Relaxed structures from a DFT study of the etch step *Sr + *OH + HF(g) → *Sr-F + H2O(g) (HF turning OH into H2O, with its F going to Sr; once the site has reacted with 1 HF) on bare tetragonal SrTiO3(001), SrO-ended

They can include metastable forms and reference structures, such as a clean host or a free molecule. Learned potentials proposed many of the starting structures, and made any amorphous part.

A slab (FHO56Sr24Ti16), relaxed in r2SCAN+rVV10 with the first 40 atoms held:
98
Lattice="11.0046 0 0 0 11.0046 0 0 0 25" pbc="T T F"
O 5.495 0.001 6
O 10.998 0.001 6
O 2.754 2.752 6
O 8.257 2.752 6
O 5.495 5.503 6
O 10.998 5.503 6
O 2.754 8.255 6
O 8.257 8.255 6
Sr 2.751 0.003 6.193
Sr 8.253 0.003 6.193
Sr 5.499 2.754 6.193
Sr 11.001 2.754 6.193
Sr 2.751 5.505 6.193
Sr 8.253 5.505 6.193
Sr 5.499 8.256 6.193
Sr 11.001 8.256 6.193
Ti 5.501 0.002 7.918
Ti 11.003 0.002 7.918
Ti 2.749 2.753 7.918
Ti 8.252 2.753 7.918
Ti 5.501 5.505 7.918
Ti 11.003 5.505 7.918
Ti 2.749 8.256 7.918
Ti 8.252 8.256 7.918
O 4.061 1.313 7.957
O 9.564 1.313 7.957
O 1.31 1.441 7.95
O 6.812 1.441 7.95
O 4.188 4.064 7.957
O 9.69 4.064 7.957
O 1.437 4.192 7.951
O 6.939 4.192 7.951
O 4.061 6.816 7.957
O 9.564 6.816 7.957
O 1.31 6.943 7.95
O 6.812 6.943 7.95
O 4.188 9.567 7.957
O 9.69 9.567 7.957
O 1.437 9.694 7.951
O 6.939 9.694 7.951
Sr 8.204 -0.001 9.937
O 8.276 2.732 9.919
O 2.746 2.752 9.904
Sr 5.507 2.756 9.918
Sr 10.995 2.81 9.929
Sr 2.748 5.513 9.919
O 5.483 5.479 9.889
Sr 8.256 5.49 9.92
O 10.997 5.503 9.911
Sr 0.003 8.205 9.932
O 2.719 8.29 9.919
Sr 5.491 8.257 9.926
O 8.299 8.31 9.923
Sr 2.808 11.002 9.922
O 5.504 11 9.913
O 10.966 10.958 9.969
Ti 0.007 0.015 11.816
O 1.44 1.308 11.841
O 4.068 4.185 11.848
O 6.926 6.802 11.759
O 4.178 6.936 11.846
Ti 5.508 0 11.931
O 6.939 1.313 11.878
O 4.191 1.435 11.87
O 9.711 1.427 11.945
Ti 8.252 2.736 11.947
Ti 2.752 2.765 11.9
O 1.316 4.073 11.873
O 6.818 4.061 11.857
O 9.572 4.188 11.888
Ti 5.5 5.511 11.874
Ti 10.995 5.523 11.937
O 1.439 6.814 11.864
O 9.696 6.952 11.883
Ti 8.235 8.245 11.939
O 6.821 9.574 11.88
O 4.064 9.691 11.885
Ti 2.725 8.261 11.952
O 1.287 9.58 11.983
O 9.592 9.719 12.111
Sr 5.496 2.776 13.631
Sr 2.768 5.511 13.632
Sr 8.193 5.493 13.639
Sr 5.481 8.214 13.646
Sr 2.804 0.05 13.658
Sr 0.027 2.816 13.666
O 5.508 0.01 13.84
O 2.778 2.777 13.808
O 8.211 2.773 13.84
O 0.011 5.519 13.839
O 5.508 5.513 13.797
O 8.066 8.061 13.781
O 2.791 8.199 13.839
Sr 10.907 8.225 13.79
Sr 8.182 10.947 13.8
O 0.322 0.333 14.011
H 10.806 10.831 14.672
F 9.773 9.807 15.308

A slab (F2H2O56Sr24Ti16), relaxed in r2SCAN+rVV10 with the first 40 atoms held:
100
Lattice="11.0046 0 0 0 11.0046 0 0 0 25" pbc="T T F"
O 5.495 0.001 6
O 10.998 0.001 6
O 2.754 2.752 6
O 8.257 2.752 6
O 5.495 5.503 6
O 10.998 5.503 6
O 2.754 8.255 6
O 8.257 8.255 6
Sr 2.751 0.003 6.193
Sr 8.253 0.003 6.193
Sr 5.499 2.754 6.193
Sr 11.001 2.754 6.193
Sr 2.751 5.505 6.193
Sr 8.253 5.505 6.193
Sr 5.499 8.256 6.193
Sr 11.001 8.256 6.193
Ti 5.501 0.002 7.918
Ti 11.003 0.002 7.918
Ti 2.749 2.753 7.918
Ti 8.252 2.753 7.918
Ti 5.501 5.505 7.918
Ti 11.003 5.505 7.918
Ti 2.749 8.256 7.918
Ti 8.252 8.256 7.918
O 4.061 1.313 7.957
O 9.564 1.313 7.957
O 1.31 1.441 7.95
O 6.812 1.441 7.95
O 4.188 4.064 7.957
O 9.69 4.064 7.957
O 1.437 4.192 7.951
O 6.939 4.192 7.951
O 4.061 6.816 7.957
O 9.564 6.816 7.957
O 1.31 6.943 7.95
O 6.812 6.943 7.95
O 4.188 9.567 7.957
O 9.69 9.567 7.957
O 1.437 9.694 7.951
O 6.939 9.694 7.951
Sr 2.805 0.012 9.927
O 5.506 0.009 9.91
Sr 8.193 0.001 9.933
O 2.721 2.719 9.917
O 8.298 2.701 9.927
Sr 5.501 2.751 9.926
Sr 10.997 2.807 9.936
O 0 5.506 9.907
Sr 2.755 5.499 9.92
O 5.494 5.513 9.893
Sr 8.25 5.496 9.926
Sr 11.002 8.204 9.924
O 2.729 8.267 9.907
Sr 5.505 8.252 9.92
O 8.273 8.278 9.914
O 10.973 0.045 9.972
Ti 11.002 0.006 11.811
O 6.801 4.061 11.81
O 4.059 4.193 11.843
O 6.945 6.808 11.844
O 4.19 6.946 11.846
Ti 5.503 0.005 11.933
O 6.948 1.302 11.902
O 4.191 1.441 11.881
Ti 2.746 2.756 11.942
O 1.316 4.073 11.869
O 9.57 4.192 11.873
Ti 5.509 5.496 11.885
Ti 11.003 5.507 11.918
O 1.438 6.818 11.866
O 9.697 6.947 11.869
Ti 2.754 8.254 11.908
Ti 8.252 8.259 11.929
O 1.289 9.573 11.897
O 6.803 9.555 11.868
O 4.051 9.699 11.857
O 1.425 1.292 11.973
Ti 8.254 2.75 11.969
O 9.574 9.714 11.957
O 9.722 1.417 12.1
Sr 2.78 5.516 13.638
Sr 5.497 8.23 13.644
Sr 5.502 2.785 13.662
Sr 8.222 5.515 13.654
Sr 0.015 8.205 13.678
Sr 2.79 10.971 13.674
O 2.793 2.812 13.827
Sr 0.01 2.888 13.773
O 8.136 2.897 13.814
O 0.01 5.517 13.826
O 5.5 5.502 13.8
O 2.782 8.228 13.812
O 8.207 8.206 13.818
O 5.48 10.971 13.825
Sr 8.171 10.965 13.768
O 0.205 10.716 14.071
H 10.987 0.266 14.833
F 10.607 1.753 15.865
F 8.743 0.451 16.089
H 9.594 1.104 16.066

A slab (F2H2O56Sr24Ti16), relaxed in r2SCAN+rVV10 with the first 40 atoms held:
100
Lattice="11.0046 0 0 0 11.0046 0 0 0 25" pbc="T T F"
O 5.495 0.001 6
O 10.998 0.001 6
O 2.754 2.752 6
O 8.257 2.752 6
O 5.495 5.503 6
O 10.998 5.503 6
O 2.754 8.255 6
O 8.257 8.255 6
Sr 2.751 0.003 6.193
Sr 8.253 0.003 6.193
Sr 5.499 2.754 6.193
Sr 11.001 2.754 6.193
Sr 2.751 5.505 6.193
Sr 8.253 5.505 6.193
Sr 5.499 8.256 6.193
Sr 11.001 8.256 6.193
Ti 5.501 0.002 7.918
Ti 11.003 0.002 7.918
Ti 2.749 2.753 7.918
Ti 8.252 2.753 7.918
Ti 5.501 5.505 7.918
Ti 11.003 5.505 7.918
Ti 2.749 8.256 7.918
Ti 8.252 8.256 7.918
O 4.061 1.313 7.957
O 9.564 1.313 7.957
O 1.31 1.441 7.95
O 6.812 1.441 7.95
O 4.188 4.064 7.957
O 9.69 4.064 7.957
O 1.437 4.192 7.951
O 6.939 4.192 7.951
O 4.061 6.816 7.957
O 9.564 6.816 7.957
O 1.31 6.943 7.95
O 6.812 6.943 7.95
O 4.188 9.567 7.957
O 9.69 9.567 7.957
O 1.437 9.694 7.951
O 6.939 9.694 7.951
Sr 2.806 0.001 9.924
O 2.731 2.738 9.907
O 8.274 2.73 9.913
Sr 5.503 2.757 9.92
Sr 10.995 2.803 9.928
O 0 5.503 9.908
Sr 2.754 5.51 9.92
O 5.493 5.494 9.892
Sr 8.251 5.506 9.924
Sr 0.001 8.2 9.931
O 2.713 8.288 9.92
Sr 5.506 8.258 9.93
O 8.293 8.307 9.926
O 5.504 11 9.909
Sr 8.195 11 9.937
O 10.977 10.96 9.973
O 6.812 4.066 11.845
O 4.058 4.193 11.847
O 6.937 6.809 11.809
O 4.193 6.948 11.84
Ti 11 11.002 11.812
Ti 5.5 0.001 11.93
O 1.427 1.297 11.896
O 6.931 1.322 11.872
O 4.183 1.44 11.86
O 9.709 1.429 11.944
Ti 8.248 2.75 11.93
Ti 2.749 2.759 11.909
O 1.305 4.058 11.863
O 9.565 4.193 11.869
Ti 5.506 5.515 11.884
Ti 10.999 5.504 11.92
O 1.446 6.806 11.87
O 9.699 6.944 11.877
Ti 2.746 8.256 11.943
O 6.816 9.575 11.891
O 4.055 9.7 11.878
Ti 8.254 8.257 11.966
O 1.288 9.58 11.999
O 9.589 9.721 12.092
Sr 5.491 2.781 13.639
Sr 2.777 5.499 13.642
Sr 2.786 0.038 13.669
Sr 0.009 2.807 13.681
Sr 8.212 5.497 13.652
Sr 5.499 8.232 13.668
O 5.481 0.027 13.825
Sr 8.161 0.04 13.773
O 2.779 2.78 13.813
O 8.209 2.795 13.818
O 0.015 5.491 13.825
O 5.501 5.505 13.801
Sr 0.012 8.128 13.763
O 8.135 8.114 13.812
O 2.806 8.191 13.828
O 0.195 0.295 14.072
H 10.986 10.743 14.836
F 10.592 9.245 15.853
H 9.578 9.898 16.067
F 8.734 10.555 16.1

A slab (F2O55Sr24Ti16), relaxed in r2SCAN+rVV10 with the first 40 atoms held:
97
Lattice="11.0046 0 0 0 11.0046 0 0 0 25" pbc="T T F"
O 5.495 0.001 6
O 10.998 0.001 6
O 2.754 2.752 6
O 8.257 2.752 6
O 5.495 5.503 6
O 10.998 5.503 6
O 2.754 8.255 6
O 8.257 8.255 6
Sr 2.751 0.003 6.193
Sr 8.253 0.003 6.193
Sr 5.499 2.754 6.193
Sr 11.001 2.754 6.193
Sr 2.751 5.505 6.193
Sr 8.253 5.505 6.193
Sr 5.499 8.256 6.193
Sr 11.001 8.256 6.193
Ti 5.501 0.002 7.918
Ti 11.003 0.002 7.918
Ti 2.749 2.753 7.918
Ti 8.252 2.753 7.918
Ti 5.501 5.505 7.918
Ti 11.003 5.505 7.918
Ti 2.749 8.256 7.918
Ti 8.252 8.256 7.918
O 4.061 1.313 7.957
O 9.564 1.313 7.957
O 1.31 1.441 7.95
O 6.812 1.441 7.95
O 4.188 4.064 7.957
O 9.69 4.064 7.957
O 1.437 4.192 7.951
O 6.939 4.192 7.951
O 4.061 6.816 7.957
O 9.564 6.816 7.957
O 1.31 6.943 7.95
O 6.812 6.943 7.95
O 4.188 9.567 7.957
O 9.69 9.567 7.957
O 1.437 9.694 7.951
O 6.939 9.694 7.951
O 8.281 2.725 9.924
O 2.755 2.76 9.904
Sr 5.506 2.756 9.92
Sr 10.995 2.834 9.931
Sr 2.748 5.517 9.924
O 5.474 5.472 9.892
Sr 8.259 5.49 9.922
O 10.996 5.506 9.912
Sr 0.003 8.192 9.934
O 2.71 8.297 9.926
Sr 5.488 8.258 9.93
O 8.299 8.306 9.922
Sr 2.83 11.003 9.917
O 5.505 11.003 9.912
Sr 8.189 11.002 9.94
O 10.96 10.944 9.958
Ti 0.008 0.017 11.773
O 1.456 1.289 11.805
O 6.939 6.781 11.752
Ti 5.52 0.001 11.948
O 6.957 1.297 11.889
O 4.205 1.448 11.874
Ti 2.75 2.768 11.895
O 6.807 4.043 11.862
O 1.305 4.06 11.873
O 4.054 4.193 11.871
O 9.564 4.197 11.89
Ti 5.501 5.517 11.879
O 1.458 6.799 11.866
O 4.19 6.949 11.85
O 9.71 6.965 11.895
Ti 8.233 8.251 11.94
O 6.798 9.554 11.877
O 4.045 9.708 11.888
O 9.738 1.435 11.966
Ti 8.252 2.739 11.953
Ti 10.994 5.541 11.956
Ti 2.722 8.264 11.967
O 1.266 9.579 12.028
O 9.574 9.735 12.106
Sr 2.801 0.057 13.644
Sr 5.496 2.775 13.637
Sr 2.76 5.519 13.641
Sr 8.191 5.494 13.644
Sr 0.028 2.824 13.661
Sr 5.483 8.222 13.659
O 5.493 0.01 13.846
O 2.74 2.738 13.812
O 8.224 2.775 13.846
O 0.017 5.496 13.846
O 5.512 5.513 13.801
O 8.056 8.046 13.77
O 2.807 8.2 13.846
F 0.299 0.322 13.936
Sr 10.854 8.31 13.859
Sr 8.247 10.952 13.859
F 9.672 9.747 15.332

A slab (F2O55Sr24Ti16), relaxed in r2SCAN+rVV10 with the first 40 atoms held:
97
Lattice="11.0046 0 0 0 11.0046 0 0 0 25" pbc="T T F"
O 5.5 0 6
O 11 0 6
O 2.75 2.75 6
O 8.26 2.75 6
O 5.5 5.5 6
O 11 5.5 6
O 2.75 8.25 6
O 8.26 8.25 6
Sr 2.75 0 6.19
Sr 8.25 0 6.19
Sr 5.5 2.75 6.19
Sr 11 2.75 6.19
Sr 2.75 5.5 6.19
Sr 8.25 5.5 6.19
Sr 5.5 8.26 6.19
Sr 11 8.26 6.19
Ti 5.5 0 7.92
Ti 11 0 7.92
Ti 2.75 2.75 7.92
Ti 8.25 2.75 7.92
Ti 5.5 5.5 7.92
Ti 11 5.5 7.92
Ti 2.75 8.26 7.92
Ti 8.25 8.26 7.92
O 4.06 1.31 7.96
O 9.56 1.31 7.96
O 1.31 1.44 7.95
O 6.81 1.44 7.95
O 4.19 4.06 7.96
O 9.69 4.06 7.96
O 1.44 4.19 7.95
O 6.94 4.19 7.95
O 4.06 6.82 7.96
O 9.56 6.82 7.96
O 1.31 6.94 7.95
O 6.81 6.94 7.95
O 4.19 9.57 7.96
O 9.69 9.57 7.96
O 1.44 9.69 7.95
O 6.94 9.69 7.95
O 8.28 2.723 9.925
O 2.753 2.759 9.905
Sr 5.507 2.754 9.923
Sr 10.996 2.831 9.931
Sr 2.746 5.516 9.921
O 5.475 5.468 9.893
Sr 8.257 5.49 9.92
O 10.996 5.502 9.912
Sr 0.004 8.187 9.933
O 2.709 8.301 9.928
Sr 5.489 8.255 9.93
O 8.297 8.31 9.924
Sr 2.83 11.001 9.92
O 5.508 11 9.912
Sr 8.189 11.002 9.943
O 10.962 10.942 9.959
Ti 0.008 0.015 11.774
O 1.449 1.295 11.808
O 6.932 6.786 11.751
O 4.184 6.943 11.849
O 6.95 1.302 11.89
O 4.199 1.441 11.873
Ti 2.752 2.767 11.895
O 6.812 4.047 11.864
O 1.31 4.065 11.875
O 4.059 4.186 11.871
O 9.569 4.189 11.89
Ti 5.5 5.516 11.88
O 1.451 6.804 11.866
O 9.704 6.958 11.893
Ti 8.234 8.249 11.941
O 6.803 9.559 11.882
O 4.051 9.702 11.89
O 9.732 1.427 11.967
Ti 8.252 2.737 11.955
Ti 10.994 5.538 11.955
Ti 2.722 8.263 11.967
O 1.271 9.584 12.031
Ti 5.52 11.003 11.951
O 9.579 9.729 12.107
Sr 2.799 0.056 13.644
Sr 5.497 2.772 13.637
Sr 2.761 5.516 13.64
Sr 8.193 5.492 13.643
Sr 0.029 2.821 13.659
Sr 5.483 8.219 13.658
O 5.492 0.012 13.848
O 2.74 2.737 13.813
O 8.224 2.774 13.847
O 0.015 5.496 13.846
O 5.511 5.513 13.801
O 8.056 8.044 13.77
O 2.807 8.197 13.847
F 0.297 0.322 13.938
Sr 10.857 8.305 13.857
Sr 8.252 10.946 13.859
F 9.676 9.741 15.332

A slab (F2O55Sr24Ti16), relaxed in r2SCAN+rVV10 with the first 40 atoms held:
97
Lattice="11.0046 0 0 0 11.0046 0 0 0 25" pbc="T T F"
O 5.495 0.001 6
O 10.998 0.001 6
O 2.754 2.752 6
O 8.257 2.752 6
O 5.495 5.503 6
O 10.998 5.503 6
O 2.754 8.255 6
O 8.257 8.255 6
Sr 2.751 0.003 6.193
Sr 8.253 0.003 6.193
Sr 5.499 2.754 6.193
Sr 11.001 2.754 6.193
Sr 2.751 5.505 6.193
Sr 8.253 5.505 6.193
Sr 5.499 8.256 6.193
Sr 11.001 8.256 6.193
Ti 5.501 0.002 7.918
Ti 11.003 0.002 7.918
Ti 2.749 2.753 7.918
Ti 8.252 2.753 7.918
Ti 5.501 5.505 7.918
Ti 11.003 5.505 7.918
Ti 2.749 8.256 7.918
Ti 8.252 8.256 7.918
O 4.061 1.313 7.957
O 9.564 1.313 7.957
O 1.31 1.441 7.95
O 6.812 1.441 7.95
O 4.188 4.064 7.957
O 9.69 4.064 7.957
O 1.437 4.192 7.951
O 6.939 4.192 7.951
O 4.061 6.816 7.957
O 9.564 6.816 7.957
O 1.31 6.943 7.95
O 6.812 6.943 7.95
O 4.188 9.567 7.957
O 9.69 9.567 7.957
O 1.437 9.694 7.951
O 6.939 9.694 7.951
Sr 2.813 0.006 9.939
O 5.503 0.006 9.912
Sr 8.17 0.005 9.918
O 2.694 2.7 9.923
Sr 5.513 2.749 9.93
O 8.283 2.709 9.926
Sr 10.998 2.816 9.935
O 0.012 5.503 9.911
Sr 2.743 5.518 9.921
O 5.534 5.537 9.892
Sr 8.252 5.491 9.923
Sr 0.005 8.176 9.93
O 8.238 8.246 9.904
O 2.712 8.28 9.924
Sr 5.495 8.251 9.921
O 0.048 0.065 9.958
O 4.064 4.224 11.748
O 9.547 9.717 11.801
Ti 10.994 10.99 11.773
Ti 5.481 0.001 11.95
O 6.955 1.3 11.893
O 4.202 1.452 11.873
Ti 2.769 2.755 11.939
O 1.291 4.043 11.897
O 6.811 4.059 11.852
O 9.545 4.206 11.861
Ti 5.501 5.489 11.88
O 1.435 6.811 11.895
O 6.946 6.816 11.875
O 9.694 6.945 11.869
O 4.192 6.962 11.86
Ti 8.249 8.238 11.895
O 6.797 9.56 11.877
O 4.046 9.708 11.885
O 9.734 1.427 12.027
Ti 8.279 2.742 11.967
Ti 0.007 5.467 11.953
Ti 2.749 8.268 11.953
O 1.264 9.573 11.966
O 1.425 1.273 12.109
Sr 2.811 5.51 13.642
Sr 8.245 5.487 13.642
Sr 5.502 8.231 13.636
Sr 8.201 10.947 13.643
Sr 5.52 2.783 13.66
Sr 10.972 8.182 13.659
O 8.195 2.812 13.846
O 2.946 2.961 13.769
O 5.484 5.494 13.801
O 10.978 5.508 13.845
O 2.779 8.234 13.845
O 8.266 8.27 13.812
O 5.506 10.998 13.847
Sr 2.744 0.054 13.862
Sr 0.148 2.707 13.857
F 10.705 10.68 13.937
F 1.322 1.264 15.332
